Relaxed structures: P63/mmc CaIn2P2(10-12) on Fd-3m Si(100)

1 cell of CaIn2P2(10-12) on 5 of Si(100), with [1-210] along [011]; the film is strained by +2.3% and −4.8% in the plane and +0.9% along its normal. The learned potential PET-MAD placed the film on the substrate, for up to three pairs of terminations. DFT then relaxed up to 6 Å on each side of the interface, with the rest of the substrate held and the rest of the film rigid, and the same atoms of each slab alone.

The interface (14 Ca, 10 H, 28 In, 28 P and 85 Si atoms), relaxed in r2SCAN+rVV10:
165
Lattice="3.8403 0 0 0 19.2015 0 0 0 60.48" pbc="T T F"
H 1.923 1.659 6.788
H 1.923 5.5 6.788
H 1.923 9.34 6.788
H 1.923 13.18 6.788
H 1.923 17.021 6.788
H 1.915 3.691 7.938
H 1.915 7.531 7.938
H 1.915 11.371 7.938
H 1.915 15.211 7.938
H 1.915 19.052 7.938
Si 1.92 2.223 8.162
Si 1.92 6.063 8.162
Si 1.92 9.904 8.162
Si 1.92 13.744 8.162
Si 1.92 17.584 8.162
Si 3.839 1.895 9.453
Si 3.839 5.736 9.453
Si 3.839 9.576 9.453
Si 3.839 13.416 9.453
Si 3.839 17.257 9.453
Si 0 3.818 10.809
Si 0 7.658 10.809
Si 0 11.498 10.809
Si 0 15.339 10.809
Si 0 19.179 10.809
Si 1.92 0.002 12.165
Si 1.92 3.842 12.165
Si 1.92 7.683 12.165
Si 1.92 11.523 12.165
Si 1.92 15.363 12.165
Si 1.92 1.92 13.52
Si 1.92 5.76 13.52
Si 1.92 9.601 13.52
Si 1.92 13.441 13.52
Si 1.92 17.281 13.52
Si 0 1.92 14.878
Si 0 5.76 14.878
Si 0 9.601 14.878
Si 0 13.441 14.878
Si 0 17.281 14.878
Si 0 0 16.235
Si 0 3.84 16.235
Si 0 7.681 16.235
Si 0 11.521 16.235
Si 0 15.361 16.235
Si 1.92 0 17.593
Si 1.92 3.84 17.593
Si 1.92 7.681 17.593
Si 1.92 11.521 17.593
Si 1.92 15.361 17.593
Si 1.92 1.92 18.951
Si 1.92 5.76 18.951
Si 1.92 9.601 18.951
Si 1.92 13.441 18.951
Si 1.92 17.281 18.951
Si 0 1.92 20.309
Si 0 5.76 20.309
Si 0 9.601 20.309
Si 0 13.441 20.309
Si 0 17.281 20.309
Si 0 0 21.666
Si 0 3.84 21.666
Si 0 7.681 21.666
Si 0 11.521 21.666
Si 0 15.361 21.666
Si 1.92 0 23.024
Si 1.92 3.84 23.024
Si 1.92 7.681 23.024
Si 1.92 11.521 23.024
Si 1.92 15.361 23.024
Si 1.92 1.92 24.382
Si 1.92 5.76 24.382
Si 1.92 9.601 24.382
Si 1.92 13.441 24.382
Si 1.92 17.281 24.382
Si 0.001 1.939 25.669
Si 3.84 5.823 25.718
Si 0 17.226 25.74
Si 3.839 9.624 25.815
Si 0 13.384 25.791
Si 0 0.015 26.967
Si 0.007 3.87 26.961
Si 0 15.306 27.149
Si 3.827 7.682 27.178
Si 3.838 11.511 27.295
Si 1.92 0.133 28.271
Si 1.929 3.78 28.26
Si 1.92 15.275 28.538
Si 1.903 7.664 28.607
Si 1.917 11.567 28.755
Si 1.921 17.401 29.519
Si 1.913 1.973 29.674
Si 1.975 5.592 29.694
Si 1.916 9.528 30.003
Si 1.921 13.502 30.135
P 0.001 17.529 30.835
In 3.834 2.796 31.271
P 1.915 4.691 31.729
In 0.001 13.107 31.834
Ca 0.002 6.843 32.017
P 1.92 9.065 32.192
Ca 1.921 16.037 32.373
In 0.001 0.36 32.491
In 3.839 10.623 33.137
P 1.922 18.633 33.887
P 0.001 14.787 33.957
In 1.92 4.211 34.431
P 3.839 5.843 34.97
In 1.923 1.528 35.415
Ca 1.916 7.942 35.512
Ca 0.003 17.409 35.533
In 1.921 14.191 35.551
P 3.834 10.086 35.741
In 1.912 11.63 36.576
P 0.003 0.864 36.968
P 1.926 16.222 37.233
In 3.836 5.456 37.625
P 1.915 7.061 38.304
In 0.002 2.882 38.664
Ca 3.833 9.208 38.736
Ca 1.924 18.811 38.738
In 0.007 15.534 38.806
P 1.911 11.356 39.17
In 3.832 12.961 39.847
P 1.923 2.195 40.24
P 0.006 17.553 40.505
In 1.916 6.787 40.897
P 3.835 8.392 41.576
In 1.922 4.213 41.936
Ca 0.004 0.941 42.01
Ca 1.913 10.539 42.007
In 1.927 16.866 42.077
P 3.832 12.687 42.442
In 1.912 14.292 43.119
P 0.003 3.526 43.511
P 1.926 18.884 43.776
In 3.836 8.118 44.168
P 1.915 9.723 44.847
In 0.002 5.544 45.207
Ca 1.924 2.272 45.281
Ca 3.833 11.87 45.279
In 0.007 18.197 45.349
P 1.911 14.019 45.713
In 3.832 15.623 46.39
P 1.923 4.857 46.783
P 0.006 1.014 47.048
In 1.916 9.449 47.44
P 3.839 11.027 48.115
In 1.91 6.861 48.474
Ca 3.837 3.612 48.6
Ca 1.92 13.156 48.579
In 1.926 0.384 48.656
P 3.839 15.382 48.954
In 1.92 16.964 49.611
P 3.836 6.209 50.058
P 1.917 2.332 50.329
In 0.022 10.936 50.818
P 1.931 12.502 51.404
In 3.266 8.214 51.74
Ca 0.003 14.513 51.748
Ca 1.91 4.888 51.91
In 0 1.939 52.052
P 1.918 16.671 52.271
In 3.837 18.338 52.414
P 3.831 3.759 53.738

The strained slab of P63/mmc CaIn2P2(10-12) alone (14 Ca, 28 In and 28 P atoms), relaxed in r2SCAN+rVV10:
70
Lattice="3.8403 0 0 0 19.2015 0 0 0 38.4" pbc="T T F"
P 0.04 17.312 7.497
In 3.79 2.72 8.847
P 1.869 4.372 8.903
In 0.02 19.149 9.19
Ca 3.761 6.495 9.433
Ca 1.966 16.193 9.367
P 1.806 8.513 9.772
In 1.157 12.556 10.053
In 3.69 10.026 10.368
P 1.94 18.702 10.894
P 0.056 14.788 11.094
In 1.886 4.108 11.571
P 3.807 5.676 12.23
In 1.925 1.492 12.567
Ca 1.884 7.891 12.623
Ca 0.024 17.453 12.635
In 1.987 14.233 12.759
P 3.822 10.05 13.06
In 1.912 11.612 13.762
P 0.004 0.846 14.154
P 1.927 16.204 14.419
In 3.837 5.438 14.812
P 1.915 7.043 15.491
In 0.003 2.864 15.85
Ca 3.833 9.19 15.922
Ca 1.925 18.793 15.924
In 0.007 15.517 15.992
P 1.912 11.338 16.357
In 3.832 12.943 17.034
P 1.924 2.177 17.426
P 0.007 17.535 17.691
In 1.916 6.769 18.083
P 3.835 8.374 18.762
In 1.923 4.195 19.122
Ca 0.004 0.923 19.196
Ca 1.913 10.521 19.194
In 1.927 16.848 19.264
P 3.832 12.67 19.628
In 1.912 14.274 20.305
P 0.004 3.508 20.698
P 1.927 18.867 20.963
In 3.837 8.101 21.355
P 1.915 9.705 22.034
In 0.003 5.527 22.394
Ca 1.925 2.254 22.468
Ca 3.833 11.852 22.465
In 0.007 18.179 22.535
P 1.912 14.001 22.9
In 3.832 15.605 23.577
P 1.924 4.839 23.969
P 0.007 0.996 24.234
In 1.916 9.432 24.626
P 3.84 11.009 25.301
In 1.911 6.843 25.661
In 1.926 0.366 25.842
Ca 3.837 3.595 25.786
Ca 1.921 13.139 25.765
P 3.84 15.364 26.14
In 1.92 16.947 26.798
P 3.837 6.191 27.245
P 1.918 2.314 27.515
In 0.023 10.918 28.004
P 1.932 12.484 28.59
In 3.267 8.196 28.926
Ca 0.004 14.495 28.934
Ca 1.911 4.87 29.097
In 0.001 1.921 29.238
P 1.918 16.654 29.458
In 3.837 18.32 29.6
P 3.831 3.741 30.924

The interface (14 Ca, 10 H, 28 In, 28 P and 85 Si atoms), relaxed in r2SCAN+rVV10:
165
Lattice="3.8403 0 0 0 19.2015 0 0 0 60.48" pbc="T T F"
H 1.923 1.659 6.844
H 1.923 5.5 6.844
H 1.923 9.34 6.844
H 1.923 13.18 6.844
H 1.923 17.021 6.844
H 1.915 3.691 7.994
H 1.915 7.531 7.994
H 1.915 11.371 7.994
H 1.915 15.211 7.994
H 1.915 19.052 7.994
Si 1.92 2.223 8.217
Si 1.92 6.063 8.217
Si 1.92 9.904 8.217
Si 1.92 13.744 8.217
Si 1.92 17.584 8.217
Si 3.839 1.895 9.509
Si 3.839 5.736 9.509
Si 3.839 9.576 9.509
Si 3.839 13.416 9.509
Si 3.839 17.257 9.509
Si 0 3.818 10.865
Si 0 7.658 10.865
Si 0 11.498 10.865
Si 0 15.339 10.865
Si 0 19.179 10.865
Si 1.92 0.002 12.221
Si 1.92 3.842 12.221
Si 1.92 7.683 12.221
Si 1.92 11.523 12.221
Si 1.92 15.363 12.221
Si 1.92 1.92 13.576
Si 1.92 5.76 13.576
Si 1.92 9.601 13.576
Si 1.92 13.441 13.576
Si 1.92 17.281 13.576
Si 0 1.92 14.933
Si 0 5.76 14.933
Si 0 9.601 14.933
Si 0 13.441 14.933
Si 0 17.281 14.933
Si 0 0 16.291
Si 0 3.84 16.291
Si 0 7.681 16.291
Si 0 11.521 16.291
Si 0 15.361 16.291
Si 1.92 0 17.649
Si 1.92 3.84 17.649
Si 1.92 7.681 17.649
Si 1.92 11.521 17.649
Si 1.92 15.361 17.649
Si 1.92 1.92 19.007
Si 1.92 5.76 19.007
Si 1.92 9.601 19.007
Si 1.92 13.441 19.007
Si 1.92 17.281 19.007
Si 0 1.92 20.364
Si 0 5.76 20.364
Si 0 9.601 20.364
Si 0 13.441 20.364
Si 0 17.281 20.364
Si 0 0 21.722
Si 0 3.84 21.722
Si 0 7.681 21.722
Si 0 11.521 21.722
Si 0 15.361 21.722
Si 1.92 0 23.08
Si 1.92 3.84 23.08
Si 1.92 7.681 23.08
Si 1.92 11.521 23.08
Si 1.92 15.361 23.08
Si 1.92 1.92 24.438
Si 1.92 5.76 24.438
Si 1.92 9.601 24.438
Si 1.92 13.441 24.438
Si 1.92 17.281 24.438
Si 3.84 1.937 25.815
Si 0 5.8 25.824
Si 0 9.547 25.781
Si 3.84 13.448 25.799
Si 0 17.304 25.784
Si 3.837 11.468 27.083
Si 3.838 15.39 27.134
Si 3.839 0.002 27.172
Si 3.839 3.879 27.17
Si 0.001 7.703 27.25
Si 1.916 11.4 28.409
Si 1.919 3.948 28.55
Si 1.918 15.552 28.481
Si 1.919 19.061 28.539
Si 1.921 7.707 28.672
Si 1.916 13.439 29.501
Si 1.917 1.9 29.705
Si 1.918 5.804 30.071
Si 1.924 9.661 30.079
Si 1.914 17.279 30.091
P 3.836 13.243 30.819
P 3.837 2.184 31.059
In 3.839 10.77 31.678
In 1.912 7.767 32.246
Ca 3.836 4.7 32.417
Ca 1.913 14.545 32.544
In 1.913 1.238 32.849
P 3.832 16.424 33.044
In 1.912 17.842 33.727
P 3.834 7.207 33.914
P 1.915 3.411 34.216
In 3.834 11.639 34.475
P 1.913 13.231 35.213
In 3.837 9.177 35.73
In 3.835 2.643 35.819
Ca 1.917 5.938 35.765
Ca 3.83 15.425 35.787
P 1.907 17.627 36.288
In 3.826 0.011 36.867
P 1.917 8.446 37.26
P 0 4.604 37.525
In 1.91 13.039 37.917
P 3.829 14.643 38.596
Ca 3.838 7.192 39.03
In 1.916 10.465 38.956
Ca 1.907 16.791 39.028
In 1.921 3.916 39.098
P 3.826 18.939 39.462
In 1.906 1.342 40.139
P 3.837 9.777 40.531
P 1.92 5.935 40.796
In 3.83 14.37 41.188
P 1.909 15.974 41.868
In 3.836 11.796 42.227
Ca 1.918 8.523 42.301
Ca 3.827 18.122 42.299
In 0.001 5.247 42.369
P 1.905 1.069 42.734
In 3.826 2.673 43.411
P 1.917 11.109 43.803
P 0 7.266 44.068
In 1.91 15.701 44.46
P 3.829 17.306 45.139
In 1.916 13.127 45.499
Ca 1.907 0.252 45.571
In 1.921 6.578 45.641
Ca 3.838 9.854 45.573
P 3.826 2.4 46.005
In 1.906 4.005 46.682
P 3.837 12.44 47.075
P 1.92 8.597 47.34
In 3.83 17.032 47.732
P 1.91 18.601 48.415
In 3.836 14.453 48.774
Ca 3.828 1.51 48.893
Ca 1.917 11.213 48.896
In 0.001 8 48.973
P 1.908 3.789 49.244
In 3.828 5.368 49.915
P 1.917 13.809 50.32
P 3.836 9.974 50.612
In 1.907 18.467 51.182
P 3.828 0.896 51.69
Ca 1.906 2.893 52.056
Ca 3.84 12.644 52.118
In 1.918 15.824 52.209
In 1.92 9.777 52.428
P 3.823 5.121 52.56
In 1.901 6.836 52.688
P 3.837 15.011 53.653

The strained slab of P63/mmc CaIn2P2(10-12) alone (14 Ca, 28 In and 28 P atoms), relaxed in r2SCAN+rVV10:
70
Lattice="3.8403 0 0 0 19.2015 0 0 0 35.84" pbc="T T F"
P 3.827 2.005 6.671
In 1.904 10.234 7.608
P 3.824 11.93 7.642
In 1.909 7.352 7.856
In 1.907 1.253 8.022
Ca 1.903 14.135 8.137
Ca 3.829 4.419 8.163
P 3.823 16.175 8.515
In 1.903 17.74 9.089
P 3.83 7.072 9.611
P 1.908 3.251 9.909
In 3.824 11.716 10.281
P 1.904 13.289 10.953
In 3.83 9.087 11.27
Ca 3.822 15.525 11.346
Ca 1.911 5.865 11.37
In 3.829 2.62 11.466
P 1.9 17.677 11.777
In 3.819 0.033 12.489
P 1.911 8.468 12.882
P 3.834 4.625 13.147
In 1.903 13.06 13.539
P 3.822 14.665 14.218
In 1.909 10.486 14.578
Ca 1.9 16.812 14.65
In 1.914 3.937 14.72
Ca 3.831 7.214 14.652
P 3.819 18.961 15.084
In 1.899 1.364 15.761
P 3.831 9.799 16.153
P 1.913 5.956 16.419
In 3.823 14.392 16.811
P 1.902 15.996 17.49
In 3.829 11.818 17.849
Ca 1.911 8.545 17.923
Ca 3.82 18.143 17.921
In 3.834 5.268 17.991
P 1.899 1.09 18.356
In 3.819 2.695 19.033
P 1.911 11.13 19.425
P 3.834 7.287 19.69
In 1.903 15.723 20.082
P 3.822 17.327 20.761
In 1.909 13.149 21.121
Ca 1.9 0.273 21.193
Ca 3.831 9.876 21.195
In 1.914 6.6 21.263
P 3.819 2.421 21.627
In 1.899 4.026 22.304
P 3.831 12.461 22.697
P 1.913 8.618 22.962
In 3.823 17.054 23.354
P 1.903 18.622 24.037
In 3.829 14.475 24.396
Ca 3.821 1.532 24.515
Ca 1.91 11.234 24.518
In 3.835 8.022 24.595
P 1.901 3.81 24.866
In 3.822 5.389 25.537
P 1.91 13.831 25.942
P 3.83 9.995 26.234
In 1.9 18.488 26.805
P 3.821 0.918 27.312
Ca 1.899 2.915 27.679
Ca 3.833 12.666 27.74
In 1.912 15.846 27.831
In 1.913 9.799 28.05
P 3.816 5.143 28.182
In 1.894 6.857 28.31
P 3.83 15.033 29.275
